Relaxed crystal structures

CrNbSe4S (P21/m), relaxed in r2SCAN+rVV10:
{"group": "P2_1/m", "cell": {"a": 9.131, "b": 3.5, "c": 10.192, "beta": 115.61}, "sites": [["Cr", "2e", 0.0734, 0.25, 0.387], ["Nb", "2e", 0.7787, 0.25, 0.8745], ["Se", "2e", 0.1381, 0.25, 0.6505], ["Se", "2e", 0.324, 0.25, 0.9855], ["Se", "2e", 0.4609, 0.25, 0.2429], ["Se", "2e", 0.72, 0.25, 0.5886], ["S", "2e", 0.0247, 0.25, 0.1335]]}

In2CrTe4 (C2/m), relaxed in HSE06+D3:
{"group": "C2/m", "cell": {"a": 7.246, "b": 4.324, "c": 13.96, "beta": 92.77}, "sites": [["In", "4i", 0.3129, 0, 0.292], ["Cr", "2a", 0, 0, 0], ["Te", "4i", 0.3362, 0, 0.099], ["Te", "4i", 0.3384, 0, 0.6108]]}

CrSbSe4 (C2/m), relaxed in r2SCAN+rVV10:
{"group": "C2/m", "cell": {"a": 12.101, "b": 3.723, "c": 6.45, "beta": 99.22}, "sites": [["Cr", "2a", 0, 0, 0], ["Sb", "2d", 0, 0.5, 0.5], ["Se", "4i", 0.1285, 0, 0.3509], ["Se", "4i", 0.3808, 0, 0.1168]]}

CrSbSe4 (P2/m), relaxed in r2SCAN+rVV10:
{"group": "P2/m", "cell": {"a": 5.906, "b": 3.726, "c": 6.464, "beta": 90.85}, "sites": [["Cr", "1a", 0, 0, 0], ["Sb", "1f", 0, 0.5, 0.5], ["Se", "2m", 0.2586, 0, 0.3155], ["Se", "2n", 0.2415, 0.5, 0.851]]}

CrPSe4 (C2/m), relaxed in r2SCAN+rVV10:
{"group": "C2/m", "cell": {"a": 11.559, "b": 7.596, "c": 6.42, "beta": 91.4}, "sites": [["Cr", "4g", 0, 0.2543, 0], ["P", "4i", 0.2954, 0, 0.1605], ["Se", "4i", 0.1011, 0, 0.1996], ["Se", "4i", 0.1256, 0.5, 0.1568], ["Se", "8j", 0.1344, 0.2599, 0.6979]]}
